Relaxed point defects in Pd2AuIn2 (Cmc21)

Each is one defect in a periodic cell, named by the atoms that it adds and removes. Nearby atoms may have rearranged, and its site needn't be the most stable one. Unless it was free, the lattice is the bulk crystal's, which may come from another functional.

One Pd vacancy (Au12In24Pd23), relaxed in r2SCAN:
59
Lattice="0 0 11.1252 -6.5598 7.4311 -5.5626 0 -14.8621 -22.2505" pbc="T T T"
In -4.367 -8.372 -23.442
Au -4.41 -9.304 -20.717
In -4.375 -6.439 -20.65
In -2.227 -10.643 -19.604
In -4.368 -8.393 -17.865
Au -4.353 -5.512 -17.88
Pd -2.178 -9.886 -16.939
Pd 0 -14.406 -16.665
In 0 -11.659 -16.73
Au -4.355 -9.347 -15.131
In -4.408 -6.457 -15.078
Pd 0 -12.455 -14.076
In -2.173 -10.65 -13.998
In -4.333 -3.212 -14.041
Pd -2.174 -7.901 -13.885
Au -4.45 -5.483 -12.416
In 0 -8.388 -12.284
Pd -4.382 -2.455 -11.376
Pd -2.193 -9.861 -11.322
In 0 -11.647 -11.221
In -2.205 -4.219 -11.249
Pd 0 -14.38 -11.111
Pd -2.188 -6.967 -11.115
Au 0 -9.39 -9.541
In 0 -6.467 -9.527
Pd -2.191 -4.997 -8.577
In -4.387 -3.219 -8.435
Pd -2.189 -7.889 -8.342
Pd -4.386 -0.47 -8.323
In 0 -8.422 -6.759
Au 0 -5.536 -6.801
In -2.193 -0.941 -6.754
Pd -4.366 -2.43 -5.759
In -2.164 -4.213 -5.665
In -4.355 3.212 -5.687
Pd -4.372 0.464 -5.552
Pd -2.176 -6.996 -5.541
Au 0 -9.327 -4.007
In 0 -6.45 -3.959
Au -2.15 -1.872 -4.029
In -2.185 0.992 -3.963
Pd -2.205 -5.031 -3.004
Pd -4.369 2.434 -3.015
In 0 -3.222 -2.895
Pd -4.371 -0.458 -2.78
Au 0 -5.501 -1.223
In -2.192 -0.962 -1.177
Au -2.207 1.919 -1.193
Pd 0 -2.41 -0.227
In -4.396 3.218 -0.103
Pd -4.383 0.435 0.022
Au -2.205 -1.916 1.557
In -2.152 0.974 1.61
In 0 -3.211 2.641
Pd -4.354 2.4 2.559
Pd 0 -0.416 2.79
Au -2.11 1.948 4.271
Pd 0 -2.417 5.289
Pd 0 -0.458 8.372

One In vacancy (Au12In23Pd24), relaxed in r2SCAN:
59
Lattice="0 0 11.1252 -6.5598 7.4311 -5.5626 0 -14.8621 -22.2505" pbc="T T T"
In -4.378 -8.38 -23.42
Au -4.311 -9.441 -20.672
In -4.389 -6.468 -20.701
In -1.856 -10.443 -19.698
In -4.415 -8.436 -17.871
Au -4.385 -5.524 -17.941
Pd -2.241 -9.913 -16.956
Pd 0 -14.337 -16.751
In 0 -11.598 -16.85
Au -4.356 -9.367 -15.104
In -4.355 -6.466 -15.108
Pd 0 -12.46 -14.181
In -2.121 -10.634 -14.067
In -4.704 -3.012 -14.135
Pd -2.152 -7.875 -13.861
Au -4.344 -5.457 -12.426
In 0 -8.506 -12.218
Pd -2.199 -9.896 -11.38
Pd -4.318 -2.482 -11.393
In -2.151 -4.243 -11.272
In 0 -11.575 -11.196
Pd 0 -14.394 -11.134
Pd -2.169 -7.002 -11.108
In 0 -6.723 -9.473
Pd 0 -12.468 -8.604
Pd -2.177 -4.965 -8.6
In -4.438 -3.203 -8.505
Pd -2.297 -7.773 -8.321
Pd -4.408 -0.444 -8.299
Au 0 -8.669 -7.021
Au 0 -5.747 -6.843
In -2.182 -0.949 -6.733
Pd -4.361 -2.465 -5.817
In -2.128 -4.274 -5.741
In -4.409 3.188 -5.709
Pd -2.201 -7.058 -5.539
Pd -4.391 0.429 -5.545
Au 0 -9.246 -4.145
In 0 -6.451 -4.016
Au -2.249 -2.01 -3.984
In -2.171 0.963 -4.014
Pd -2.166 -4.982 -3.058
Pd -4.383 2.466 -3.038
In 0 -3.218 -2.857
Pd -4.263 -0.342 -2.758
Au 0 -5.619 -1.266
Au -2.175 1.907 -1.253
In -2.144 -1.005 -1.183
Pd 0 -2.445 -0.156
In -4.432 3.157 -0.179
Pd -4.358 0.373 0.023
Au -2.204 -1.936 1.584
In -2.205 0.965 1.58
Pd -4.394 2.449 2.505
In 0 -3.251 2.747
Pd 0 -0.483 2.765
Au -2.216 1.974 4.262
Pd 0 -2.366 5.405
Pd 0 -0.476 8.29
